Relaxed structures: P42/mnm FeGa3(001) on I-42m Cu2CdSiTe4(001)

1 cell of FeGa3(001) on 1 of Cu2CdSiTe4(001), with [100] along [100]; the film is strained by −0.8% and −0.8% in the plane and +1.0% along its normal. The learned potential PET-MAD placed the film on the substrate, for up to three pairs of terminations. DFT then relaxed up to 6 Å on each side of the interface, with the rest of the substrate held and the rest of the film rigid, and the same atoms of each slab alone.

The interface (4 Cd, 8 Cu, 14 Fe, 42 Ga, 4 Si and 16 Te atoms), relaxed in r2SCAN+rVV10:
88
Lattice="6.1193 0 0 0 6.1193 0 0 0 60.48" pbc="T T F"
Cu 3.054 0.032 7.548
Te 4.938 1.543 7.555
Te 1.202 4.6 7.552
Cd 3.054 3.055 9.092
Si 6.117 0.001 9.187
Te 1.423 1.406 10.761
Te 4.691 4.713 10.756
Cu 3.06 0 12.11
Cu 0 3.06 12.11
Te 4.465 1.655 13.465
Te 1.655 4.465 13.465
Cd 0 0 15.057
Si 3.06 3.06 15.057
Te 1.655 1.655 16.648
Te 4.465 4.465 16.648
Cu 3.06 0 18.003
Cu 0 3.06 18.003
Te 4.714 1.405 19.359
Te 1.405 4.714 19.359
Si 0 0 20.95
Cd 3.06 3.06 20.95
Te 1.405 1.405 22.541
Te 4.714 4.714 22.541
Cu 3.06 0 23.897
Cu 0 3.06 23.897
Te 4.456 1.66 25.213
Te 1.636 4.484 25.276
Cd 6.057 0.016 26.841
Si 3.055 3.034 26.838
Te 1.533 1.721 28.47
Te 4.474 4.423 28.458
Ga 2.73 5.755 30.119
Cu 0.782 3.509 30.274
Ga 5.192 1.869 30.862
Ga 2.647 2.61 31.831
Ga 5.8 5.458 31.803
Fe 3.772 0.543 32.044
Fe 1.859 4.782 32.055
Ga 1.796 0.554 33.544
Ga 3.754 4.72 33.553
Ga 4.898 1.681 33.789
Ga 0.714 3.621 33.768
Fe 0.712 1.699 35.285
Ga 2.811 2.652 35.277
Fe 4.908 3.62 35.286
Ga 5.862 5.719 35.272
Ga 4.915 1.703 36.825
Ga 0.698 3.612 36.838
Ga 1.864 0.551 36.999
Ga 3.768 4.777 37.003
Ga 2.816 2.665 38.546
Fe 1.855 4.766 38.548
Ga 5.878 5.732 38.548
Fe 3.774 0.562 38.551
Ga 1.863 0.559 40.093
Ga 3.768 4.778 40.099
Ga 4.921 1.709 40.272
Ga 0.697 3.617 40.26
Fe 0.711 1.702 41.81
Ga 2.809 2.669 41.812
Fe 4.914 3.624 41.812
Ga 5.87 5.721 41.81
Ga 4.915 1.703 43.348
Ga 0.698 3.612 43.362
Ga 1.864 0.551 43.523
Ga 3.768 4.777 43.526
Fe 3.774 0.562 45.075
Ga 2.816 2.665 45.07
Fe 1.855 4.766 45.072
Ga 5.878 5.732 45.072
Ga 1.863 0.559 46.617
Ga 3.768 4.778 46.622
Ga 4.921 1.709 46.796
Ga 0.697 3.617 46.784
Fe 0.703 1.712 48.336
Fe 4.925 3.613 48.329
Ga 2.815 2.672 48.355
Ga 5.882 5.713 48.356
Ga 4.937 1.672 49.912
Ga 0.725 3.622 49.921
Ga 1.829 0.607 50.05
Ga 3.778 4.763 50.036
Fe 3.692 0.493 51.507
Fe 1.851 4.782 51.636
Ga 3.321 2.792 51.802
Ga 5.783 5.674 51.841
Ga 0.928 3.032 52.828
Ga 1.853 0.642 52.985

The strained slab of P42/mnm FeGa3(001) alone (14 Fe and 42 Ga atoms), relaxed in r2SCAN+rVV10:
56
Lattice="6.1193 0 0 0 6.1193 0 0 0 35.84" pbc="T T F"
Ga 1.725 0.558 6.761
Ga 5.463 1.465 6.854
Ga 2.806 2.728 7.931
Ga 5.77 5.271 8.003
Fe 3.716 0.548 8.083
Fe 1.918 4.857 8.244
Ga 3.791 4.712 9.637
Ga 1.792 0.561 9.721
Ga 4.901 1.691 9.827
Ga 0.726 3.584 9.835
Fe 0.698 1.695 11.399
Ga 2.799 2.671 11.393
Fe 4.905 3.604 11.397
Ga 5.839 5.709 11.384
Ga 4.9 1.697 12.935
Ga 0.683 3.606 12.948
Ga 1.849 0.545 13.109
Ga 3.753 4.771 13.113
Fe 3.76 0.557 14.662
Ga 2.802 2.659 14.657
Fe 1.84 4.76 14.658
Ga 5.864 5.726 14.658
Ga 1.849 0.553 16.203
Ga 3.753 4.772 16.209
Ga 4.906 1.703 16.382
Ga 0.682 3.611 16.37
Fe 0.696 1.696 17.921
Ga 2.794 2.663 17.922
Fe 4.899 3.618 17.922
Ga 5.856 5.715 17.921
Ga 4.9 1.697 19.459
Ga 0.683 3.606 19.472
Ga 1.849 0.545 19.633
Ga 3.753 4.771 19.637
Fe 3.76 0.557 21.185
Ga 2.802 2.659 21.18
Fe 1.84 4.76 21.182
Ga 5.864 5.726 21.182
Ga 1.849 0.553 22.727
Ga 3.753 4.772 22.732
Ga 4.906 1.703 22.906
Ga 0.682 3.611 22.894
Fe 0.689 1.706 24.446
Fe 4.91 3.607 24.439
Ga 2.8 2.666 24.465
Ga 5.867 5.707 24.466
Ga 4.922 1.666 26.022
Ga 0.711 3.616 26.031
Ga 3.763 4.758 26.146
Ga 1.815 0.601 26.16
Fe 3.677 0.487 27.617
Fe 1.837 4.776 27.746
Ga 3.306 2.786 27.912
Ga 5.768 5.668 27.951
Ga 0.914 3.026 28.938
Ga 1.838 0.636 29.096

The interface (4 Cd, 8 Cu, 14 Fe, 42 Ga, 4 Si and 16 Te atoms), relaxed in r2SCAN+rVV10:
88
Lattice="6.1193 0 0 0 6.1193 0 0 0 60.48" pbc="T T F"
Cu 3.054 0.032 7.56
Te 4.938 1.543 7.567
Te 1.202 4.6 7.564
Cd 3.054 3.055 9.104
Si 6.117 0.001 9.199
Te 1.423 1.406 10.773
Te 4.691 4.713 10.768
Cu 3.06 0 12.121
Cu 0 3.06 12.121
Te 4.465 1.655 13.477
Te 1.655 4.465 13.477
Cd 0 0 15.068
Si 3.06 3.06 15.068
Te 1.655 1.655 16.659
Te 4.465 4.465 16.659
Cu 3.06 0 18.015
Cu 0 3.06 18.015
Te 4.714 1.405 19.371
Te 1.405 4.714 19.371
Si 0 0 20.962
Cd 3.06 3.06 20.962
Te 1.405 1.405 22.553
Te 4.714 4.714 22.553
Cu 3.06 0 23.909
Cu 0 3.06 23.909
Te 4.463 1.652 25.236
Te 1.628 4.491 25.28
Si 3.027 3.021 26.832
Cd 0.146 0.204 26.874
Te 4.458 4.577 28.286
Te 1.595 1.873 28.616
Cu 5.962 3.418 30.022
Ga 2.906 5.484 30.376
Ga 4.665 1.105 30.695
Ga 3.891 3.34 31.839
Ga 0.769 0.141 31.855
Fe 1.666 4.123 31.944
Fe 6.024 2.308 32.129
Ga 1.842 2.197 33.472
Ga 5.94 4.191 33.583
Ga 2.861 5.3 33.703
Ga 4.804 1.125 33.763
Ga 0.774 0.169 35.262
Fe 2.885 1.096 35.272
Ga 3.812 3.208 35.269
Fe 4.794 5.305 35.275
Ga 4.784 1.09 36.822
Ga 2.875 5.307 36.808
Ga 1.723 2.256 36.983
Ga 5.949 4.16 36.986
Ga 0.784 0.151 38.532
Fe 5.938 2.247 38.532
Ga 3.837 3.208 38.53
Fe 1.735 4.167 38.535
Ga 1.731 2.256 40.077
Ga 5.95 4.16 40.082
Ga 4.789 1.089 40.244
Ga 2.881 5.313 40.256
Ga 0.774 0.143 41.794
Fe 2.874 1.103 41.794
Ga 3.841 3.201 41.795
Fe 4.796 5.306 41.796
Ga 4.784 1.09 43.345
Ga 2.875 5.307 43.332
Ga 1.723 2.256 43.506
Ga 5.949 4.16 43.51
Ga 0.784 0.151 45.055
Fe 5.938 2.247 45.055
Ga 3.837 3.208 45.054
Fe 1.735 4.167 45.059
Ga 1.731 2.256 46.6
Ga 5.95 4.16 46.606
Ga 4.789 1.089 46.768
Ga 2.881 5.313 46.779
Ga 0.774 0.146 48.326
Fe 2.886 1.093 48.322
Ga 3.835 3.204 48.32
Fe 4.785 5.315 48.321
Ga 4.805 1.119 49.893
Ga 2.862 5.291 49.892
Ga 1.79 2.194 50.062
Ga 5.885 4.217 50.056
Fe 6.026 2.339 51.559
Fe 1.645 4.077 51.562
Ga 0.775 0.149 51.771
Ga 3.836 3.21 51.764
Ga 4.709 1.025 52.956
Ga 2.962 5.392 52.958

The strained slab of P42/mnm FeGa3(001) alone (14 Fe and 42 Ga atoms), relaxed in r2SCAN+rVV10:
56
Lattice="6.1193 0 0 0 6.1193 0 0 0 35.84" pbc="T T F"
Ga 4.674 1.026 6.8
Ga 2.943 5.417 6.8
Ga 0.75 0.166 7.893
Ga 3.805 3.221 7.892
Fe 6.01 2.369 8.165
Fe 1.603 4.08 8.166
Ga 1.791 2.182 9.622
Ga 5.82 4.27 9.619
Ga 4.775 1.136 9.837
Ga 2.837 5.314 9.837
Ga 0.745 0.168 11.397
Fe 2.852 1.119 11.397
Ga 3.811 3.223 11.404
Fe 4.759 5.331 11.397
Ga 4.755 1.111 12.948
Ga 2.846 5.329 12.935
Ga 1.694 2.277 13.109
Ga 5.921 4.182 13.113
Ga 0.756 0.172 14.658
Fe 5.91 2.268 14.658
Ga 3.808 3.23 14.657
Fe 1.706 4.188 14.662
Ga 1.702 2.277 16.203
Ga 5.921 4.181 16.209
Ga 4.761 1.111 16.37
Ga 2.852 5.334 16.382
Ga 0.745 0.164 17.921
Fe 2.846 1.124 17.92
Ga 3.812 3.222 17.922
Fe 4.767 5.327 17.922
Ga 4.755 1.111 19.472
Ga 2.846 5.329 19.458
Ga 1.694 2.277 19.633
Ga 5.921 4.182 19.637
Ga 0.756 0.172 21.182
Fe 5.91 2.268 21.182
Ga 3.808 3.23 21.18
Fe 1.706 4.188 21.185
Ga 1.702 2.277 22.727
Ga 5.921 4.181 22.732
Ga 4.761 1.111 22.894
Ga 2.852 5.334 22.906
Fe 2.858 1.115 24.449
Ga 3.806 3.226 24.447
Fe 4.756 5.336 24.447
Ga 0.746 0.167 24.452
Ga 4.777 1.141 26.019
Ga 2.833 5.312 26.019
Ga 1.762 2.215 26.188
Ga 5.857 4.239 26.182
Fe 5.997 2.361 27.686
Fe 1.617 4.099 27.688
Ga 0.747 0.171 27.897
Ga 3.808 3.231 27.891
Ga 4.68 1.046 29.083
Ga 2.933 5.413 29.084
